Relaxed structures from a DFT study of atomic O adsorbed on Ru(0001) precovered with 1.3 dmbd per nm²

They can include metastable forms and reference structures, such as a clean host or a free molecule. Learned potentials proposed many of the starting structures, and made any amorphous part.

A slab (C12H20ORu100), relaxed in rev-vdW-DF2 with the first 50 atoms held:
133
Lattice="13.5531 0 0 -6.7765 11.7373 0 0 0 25" pbc="T T F"
Ru 0 1.565 6
Ru 2.711 1.565 6
Ru 5.421 1.565 6
Ru 8.132 1.565 6
Ru 10.842 1.565 6
Ru -1.355 3.912 6
Ru 1.355 3.912 6
Ru 4.066 3.912 6
Ru 6.777 3.912 6
Ru 9.487 3.912 6
Ru -2.711 6.26 6
Ru 0 6.26 6
Ru 2.711 6.26 6
Ru 5.421 6.26 6
Ru 8.132 6.26 6
Ru -4.066 8.607 6
Ru -1.355 8.607 6
Ru 1.355 8.607 6
Ru 4.066 8.607 6
Ru 6.776 8.607 6
Ru -5.421 10.955 6
Ru -2.711 10.955 6
Ru 0 10.955 6
Ru 2.711 10.955 6
Ru 5.421 10.955 6
Ru 1.355 0.782 8.138
Ru 4.066 0.782 8.138
Ru 6.777 0.782 8.138
Ru 9.487 0.782 8.138
Ru 12.198 0.782 8.138
Ru 0 3.13 8.138
Ru 2.711 3.13 8.138
Ru 5.421 3.13 8.138
Ru 8.132 3.13 8.138
Ru 10.843 3.13 8.138
Ru -1.355 5.477 8.138
Ru 1.355 5.477 8.138
Ru 4.066 5.477 8.138
Ru 6.777 5.477 8.138
Ru 9.487 5.477 8.138
Ru -2.711 7.825 8.138
Ru 0 7.825 8.138
Ru 2.711 7.825 8.138
Ru 5.421 7.825 8.138
Ru 8.132 7.825 8.138
Ru -4.066 10.172 8.138
Ru -1.355 10.172 8.138
Ru 1.355 10.172 8.138
Ru 4.066 10.172 8.138
Ru 6.777 10.172 8.138
Ru -2.71 6.256 10.233
Ru 6.775 8.608 10.249
Ru 2.714 10.956 10.229
Ru 0.008 1.573 10.265
Ru 2.716 1.568 10.258
Ru 5.412 1.577 10.27
Ru 8.138 1.567 10.287
Ru 10.837 1.561 10.288
Ru -1.352 3.914 10.282
Ru 1.366 3.904 10.278
Ru 4.06 3.911 10.265
Ru 6.775 3.914 10.271
Ru 9.483 3.903 10.268
Ru -0.001 6.26 10.285
Ru 2.706 6.261 10.266
Ru 5.431 6.276 10.273
Ru 8.132 6.266 10.291
Ru -4.056 8.601 10.281
Ru -1.36 8.607 10.267
Ru 1.357 8.621 10.295
Ru 4.068 8.623 10.288
Ru 0.009 10.949 10.3
Ru 5.412 10.947 10.3
Ru -5.428 10.961 10.271
Ru -2.7 10.957 10.28
Ru 4.077 0.744 12.333
Ru 1.324 0.798 12.318
Ru 6.739 0.801 12.325
Ru 12.262 0.82 12.332
Ru -0.024 3.136 12.331
Ru 8.177 3.103 12.333
Ru 10.84 3.079 12.337
Ru 9.477 5.446 12.348
Ru 1.327 5.501 12.326
Ru 4.096 5.537 12.339
Ru 6.774 5.497 12.348
Ru 0.041 7.849 12.341
Ru 2.715 7.767 12.33
Ru 5.4 7.869 12.337
Ru -4.083 10.212 12.341
Ru -1.311 10.183 12.338
Ru 6.747 10.192 12.342
Ru 9.485 0.864 12.404
Ru 2.684 3.132 12.43
Ru 5.424 3.152 12.409
Ru -1.321 5.472 12.354
Ru -2.684 7.807 12.428
Ru 1.277 10.135 12.408
Ru 4.129 10.133 12.407
Ru 8.151 7.846 12.457
O 2.704 10.958 13.535
C 5.289 4.628 14.123
C -2.868 6.336 14.08
H 9.827 5.564 14.221
C -5.152 9.274 14.155
H -4.299 10.049 14.249
H 4.41 5.322 14.326
C 5.111 3.236 14.548
H 6.196 5.118 14.537
H -1.956 5.9 14.548
C -3.252 7.682 14.499
C 8.815 7.931 14.525
H 4.274 0.532 14.645
C 3.755 2.682 14.628
C 2.567 3.475 14.6
H 7.506 9.689 14.652
H 2.623 4.546 14.816
H 1.666 3.002 14.999
H 2.586 0.925 15.116
C 3.625 1.276 15.166
H 7.176 3.066 15.16
H 6.29 1.537 15.263
C 6.198 2.624 15.407
H -1.334 8.165 15.39
H -2.507 9.495 15.448
H 8.156 6.109 15.52
H 6.93 7.402 15.458
C -2.4 8.402 15.525
C 8.005 7.197 15.574
H 3.95 1.254 16.223
H 5.994 2.812 16.479
H -2.698 8.104 16.548
H 8.31 7.527 16.585

A slab (C12H20ORu100), relaxed in rev-vdW-DF2 with the first 50 atoms held:
133
Lattice="13.5531 0 0 -6.7765 11.7373 0 0 0 25" pbc="T T F"
Ru 0 1.565 6
Ru 2.711 1.565 6
Ru 5.421 1.565 6
Ru 8.132 1.565 6
Ru 10.842 1.565 6
Ru -1.355 3.912 6
Ru 1.355 3.912 6
Ru 4.066 3.912 6
Ru 6.777 3.912 6
Ru 9.487 3.912 6
Ru -2.711 6.26 6
Ru 0 6.26 6
Ru 2.711 6.26 6
Ru 5.421 6.26 6
Ru 8.132 6.26 6
Ru -4.066 8.607 6
Ru -1.355 8.607 6
Ru 1.355 8.607 6
Ru 4.066 8.607 6
Ru 6.776 8.607 6
Ru -5.421 10.955 6
Ru -2.711 10.955 6
Ru 0 10.955 6
Ru 2.711 10.955 6
Ru 5.421 10.955 6
Ru 1.355 0.782 8.138
Ru 4.066 0.782 8.138
Ru 6.777 0.782 8.138
Ru 9.487 0.782 8.138
Ru 12.198 0.782 8.138
Ru 0 3.13 8.138
Ru 2.711 3.13 8.138
Ru 5.421 3.13 8.138
Ru 8.132 3.13 8.138
Ru 10.843 3.13 8.138
Ru -1.355 5.477 8.138
Ru 1.355 5.477 8.138
Ru 4.066 5.477 8.138
Ru 6.777 5.477 8.138
Ru 9.487 5.477 8.138
Ru -2.711 7.825 8.138
Ru 0 7.825 8.138
Ru 2.711 7.825 8.138
Ru 5.421 7.825 8.138
Ru 8.132 7.825 8.138
Ru -4.066 10.172 8.138
Ru -1.355 10.172 8.138
Ru 1.355 10.172 8.138
Ru 4.066 10.172 8.138
Ru 6.777 10.172 8.138
Ru 0.006 6.266 10.234
Ru 5.423 6.259 10.237
Ru -0.009 1.561 10.284
Ru 2.711 1.566 10.274
Ru 5.425 1.563 10.276
Ru 8.134 1.567 10.282
Ru 10.842 1.566 10.27
Ru -1.358 3.927 10.289
Ru 1.362 3.923 10.287
Ru 4.061 3.893 10.261
Ru 6.779 3.918 10.279
Ru 9.487 3.909 10.264
Ru -2.702 6.254 10.295
Ru 2.705 6.261 10.299
Ru 8.126 6.258 10.28
Ru -4.073 8.625 10.28
Ru -1.349 8.596 10.286
Ru 1.343 8.605 10.266
Ru 4.084 8.6 10.278
Ru 6.771 8.61 10.263
Ru -5.419 10.958 10.27
Ru -2.716 10.953 10.266
Ru 0.009 10.955 10.28
Ru 2.712 10.96 10.27
Ru 5.432 10.958 10.267
Ru 1.322 0.802 12.339
Ru 9.481 0.819 12.332
Ru 12.181 0.795 12.33
Ru -0.002 3.083 12.327
Ru 5.438 3.132 12.322
Ru 8.127 3.14 12.335
Ru 10.853 3.138 12.341
Ru 2.698 3.165 12.33
Ru 4.048 5.437 12.349
Ru 9.503 5.473 12.338
Ru -2.764 7.823 12.324
Ru 8.144 7.814 12.322
Ru -1.3 10.149 12.34
Ru 1.363 10.16 12.336
Ru 4.075 10.219 12.349
Ru 6.767 10.173 12.319
Ru 4.078 0.779 12.406
Ru 6.811 0.793 12.358
Ru -1.432 5.435 12.41
Ru 1.413 5.428 12.406
Ru 6.804 5.468 12.356
Ru -0.013 7.882 12.392
Ru 2.767 7.882 12.433
Ru -4.077 10.146 12.424
Ru 5.456 7.803 12.455
O -0.008 6.25 13.546
C 5.234 6.338 14.113
C -1.475 11.682 14.125
H 4.376 5.57 14.237
C 2.965 9.293 14.152
H 3.812 10.066 14.269
H -1.325 10.576 14.335
C 4.012 0.501 14.543
H 6.186 0.483 14.534
C 4.845 7.685 14.516
C 3.36 7.94 14.516
H 1.238 1.152 14.576
H 6.137 5.902 14.589
H 2.06 9.706 14.638
C -3.855 9.927 14.594
C -3.933 11.357 14.61
H -2.907 9.438 14.839
H -4.723 9.4 15.001
C 1.558 0.227 15.119
H 4.913 2.368 15.142
H -6.046 11.245 15.085
H 3.141 2.386 15.225
C 4.029 1.756 15.387
H 2.65 6.099 15.441
H 1.446 7.397 15.386
H 6.745 8.143 15.449
C 2.516 7.188 15.523
H 5.59 9.498 15.463
C 5.681 8.405 15.553
H 1.691 0.555 16.168
H 4.077 1.498 16.463
H 2.801 7.489 16.549
H 5.354 8.121 16.572

A slab (C12H20ORu100), relaxed in rev-vdW-DF2 with the first 50 atoms held:
133
Lattice="13.5531 0 0 -6.7765 11.7373 0 0 0 25" pbc="T T F"
Ru 0 1.565 6
Ru 2.711 1.565 6
Ru 5.421 1.565 6
Ru 8.132 1.565 6
Ru 10.842 1.565 6
Ru -1.355 3.912 6
Ru 1.355 3.912 6
Ru 4.066 3.912 6
Ru 6.777 3.912 6
Ru 9.487 3.912 6
Ru -2.711 6.26 6
Ru 0 6.26 6
Ru 2.711 6.26 6
Ru 5.421 6.26 6
Ru 8.132 6.26 6
Ru -4.066 8.607 6
Ru -1.355 8.607 6
Ru 1.355 8.607 6
Ru 4.066 8.607 6
Ru 6.776 8.607 6
Ru -5.421 10.955 6
Ru -2.711 10.955 6
Ru 0 10.955 6
Ru 2.711 10.955 6
Ru 5.421 10.955 6
Ru 1.355 0.782 8.138
Ru 4.066 0.782 8.138
Ru 6.777 0.782 8.138
Ru 9.487 0.782 8.138
Ru 12.198 0.782 8.138
Ru 0 3.13 8.138
Ru 2.711 3.13 8.138
Ru 5.421 3.13 8.138
Ru 8.132 3.13 8.138
Ru 10.843 3.13 8.138
Ru -1.355 5.477 8.138
Ru 1.355 5.477 8.138
Ru 4.066 5.477 8.138
Ru 6.777 5.477 8.138
Ru 9.487 5.477 8.138
Ru -2.711 7.825 8.138
Ru 0 7.825 8.138
Ru 2.711 7.825 8.138
Ru 5.421 7.825 8.138
Ru 8.132 7.825 8.138
Ru -4.066 10.172 8.138
Ru -1.355 10.172 8.138
Ru 1.355 10.172 8.138
Ru 4.066 10.172 8.138
Ru 6.777 10.172 8.138
Ru 8.135 1.564 10.231
Ru 0.004 6.261 10.24
Ru 5.427 6.255 10.24
Ru -0.001 1.561 10.268
Ru 2.712 1.567 10.276
Ru 5.428 1.563 10.281
Ru 10.844 1.58 10.271
Ru -1.363 3.919 10.292
Ru 1.364 3.922 10.292
Ru 4.062 3.901 10.27
Ru 6.786 3.913 10.285
Ru 9.48 3.91 10.266
Ru -2.704 6.256 10.283
Ru 2.703 6.261 10.298
Ru 8.13 6.26 10.277
Ru -4.072 8.619 10.267
Ru -1.351 8.609 10.283
Ru 1.341 8.607 10.271
Ru 4.088 8.602 10.279
Ru 6.774 8.611 10.273
Ru 2.714 10.942 10.264
Ru -5.415 10.957 10.277
Ru -2.713 10.955 10.27
Ru -0.002 10.961 10.286
Ru 5.436 10.964 10.275
Ru 1.364 0.787 12.339
Ru 4.059 0.782 12.337
Ru 9.494 0.775 12.316
Ru 12.211 0.777 12.324
Ru 0.033 3.073 12.323
Ru 2.714 3.137 12.345
Ru 5.407 3.102 12.324
Ru 4.042 5.442 12.349
Ru 6.8 5.494 12.343
Ru 9.499 5.519 12.33
Ru 8.164 7.843 12.329
Ru -2.764 7.87 12.324
Ru -4.059 10.174 12.341
Ru -1.343 10.163 12.336
Ru 1.319 10.15 12.329
Ru 4.075 10.212 12.339
Ru 6.804 10.197 12.335
Ru 6.761 0.787 12.354
Ru 8.131 3.137 12.44
Ru 1.417 5.434 12.403
Ru -1.395 5.467 12.374
Ru 5.455 7.802 12.44
Ru -0.017 7.892 12.395
Ru 2.772 7.89 12.439
Ru 10.895 3.165 12.475
O -0.003 6.259 13.558
C 8.364 1.662 14.086
C 5.25 6.334 14.094
H 9.242 0.923 14.226
H 4.397 5.565 14.237
C 2.977 9.276 14.165
H 3.821 10.053 14.263
H 7.465 1.179 14.53
C 4.873 7.682 14.507
C 3.388 7.932 14.526
C 11.177 2.645 14.6
C 8.633 3.017 14.563
C 10.032 3.503 14.62
H 6.162 5.902 14.557
H 2.069 9.681 14.648
H 11.073 1.572 14.791
H 9.574 5.656 14.759
H -1.45 3.066 15.001
H -2.284 5.219 15.104
C 10.229 4.882 15.213
H 6.621 3.248 15.321
H 2.687 6.08 15.442
H 1.482 7.38 15.409
H 6.79 8.159 15.398
C 7.639 3.602 15.544
H 7.632 4.699 15.525
C 2.554 7.168 15.533
C 5.725 8.402 15.531
H 5.626 9.495 15.451
H 9.986 4.861 16.293
H 7.896 3.29 16.575
H 2.85 7.461 16.558
H 5.422 8.107 16.554

A slab (C12H20ORu100), relaxed in rev-vdW-DF2 with the first 50 atoms held:
133
Lattice="13.5531 0 0 -6.7765 11.7373 0 0 0 25" pbc="T T F"
Ru 0 1.565 6
Ru 2.711 1.565 6
Ru 5.421 1.565 6
Ru 8.132 1.565 6
Ru 10.842 1.565 6
Ru -1.355 3.912 6
Ru 1.355 3.912 6
Ru 4.066 3.912 6
Ru 6.777 3.912 6
Ru 9.487 3.912 6
Ru -2.711 6.26 6
Ru 0 6.26 6
Ru 2.711 6.26 6
Ru 5.421 6.26 6
Ru 8.132 6.26 6
Ru -4.066 8.607 6
Ru -1.355 8.607 6
Ru 1.355 8.607 6
Ru 4.066 8.607 6
Ru 6.776 8.607 6
Ru -5.421 10.955 6
Ru -2.711 10.955 6
Ru 0 10.955 6
Ru 2.711 10.955 6
Ru 5.421 10.955 6
Ru 1.355 0.782 8.138
Ru 4.066 0.782 8.138
Ru 6.777 0.782 8.138
Ru 9.487 0.782 8.138
Ru 12.198 0.782 8.138
Ru 0 3.13 8.138
Ru 2.711 3.13 8.138
Ru 5.421 3.13 8.138
Ru 8.132 3.13 8.138
Ru 10.843 3.13 8.138
Ru -1.355 5.477 8.138
Ru 1.355 5.477 8.138
Ru 4.066 5.477 8.138
Ru 6.777 5.477 8.138
Ru 9.487 5.477 8.138
Ru -2.711 7.825 8.138
Ru 0 7.825 8.138
Ru 2.711 7.825 8.138
Ru 5.421 7.825 8.138
Ru 8.132 7.825 8.138
Ru -4.066 10.172 8.138
Ru -1.355 10.172 8.138
Ru 1.355 10.172 8.138
Ru 4.066 10.172 8.138
Ru 6.777 10.172 8.138
Ru -1.355 3.92 10.232
Ru 6.778 8.613 10.227
Ru 2.714 10.955 10.231
Ru 0.012 1.578 10.275
Ru 2.717 1.563 10.272
Ru 5.42 1.569 10.272
Ru 8.144 1.562 10.284
Ru 10.838 1.568 10.293
Ru 1.356 3.906 10.268
Ru 4.072 3.916 10.272
Ru 6.781 3.91 10.275
Ru 9.493 3.917 10.28
Ru 0.01 6.248 10.28
Ru 2.703 6.248 10.276
Ru -2.718 6.27 10.273
Ru 5.425 6.267 10.277
Ru 8.132 6.268 10.275
Ru -4.066 8.603 10.271
Ru -1.353 8.61 10.271
Ru 1.36 8.617 10.281
Ru 4.073 8.616 10.298
Ru -5.413 10.948 10.284
Ru -2.711 10.952 10.283
Ru 0.012 10.951 10.291
Ru 5.408 10.957 10.285
Ru 1.35 0.772 12.322
Ru 4.105 0.793 12.331
Ru 6.727 0.822 12.331
Ru 12.26 0.793 12.318
Ru 2.757 3.103 12.338
Ru 5.447 3.135 12.335
Ru 8.154 3.126 12.339
Ru 6.775 5.445 12.33
Ru -1.38 5.502 12.34
Ru 4.115 5.494 12.323
Ru 9.465 5.475 12.325
Ru -2.678 7.807 12.326
Ru 2.747 7.782 12.323
Ru 0.009 7.852 12.321
Ru -1.302 10.181 12.33
Ru 6.737 10.195 12.342
Ru 9.488 0.864 12.405
Ru 0.004 3.126 12.422
Ru 10.826 3.108 12.36
Ru 5.405 7.832 12.356
Ru 8.151 7.824 12.421
Ru 1.289 10.134 12.406
Ru 4.11 10.152 12.392
Ru 1.392 5.507 12.457
Ru -4.026 10.204 12.462
O 2.694 10.968 13.547
C -1.154 4.05 14.099
C 7 8.722 14.116
H -1.341 5.174 14.263
H 6.791 9.836 14.282
H 2.934 3.021 14.533
H -2.019 3.51 14.542
C 0.157 3.571 14.536
C 8.324 8.269 14.542
C 1.296 4.518 14.572
C 1.152 5.941 14.603
H 6.148 8.165 14.559
C -4.116 9.246 14.591
C -4.304 10.666 14.594
H -2.462 7.787 14.685
H 0.183 6.393 14.835
H -5.29 11.088 14.814
H 3.42 4.684 14.999
H 2 6.509 14.996
H -3.478 11.26 14.996
C 2.606 3.95 15.07
H -2.008 9.475 15.057
C -2.811 8.732 15.161
H -0.677 1.726 15.289
H 7.529 6.401 15.279
H 9.297 6.471 15.316
H 1.095 1.778 15.357
C 0.185 2.383 15.476
C 8.384 7.067 15.462
H 2.511 3.636 16.127
H -2.937 8.502 16.236
H 0.141 2.725 16.528
H 8.354 7.392 16.52
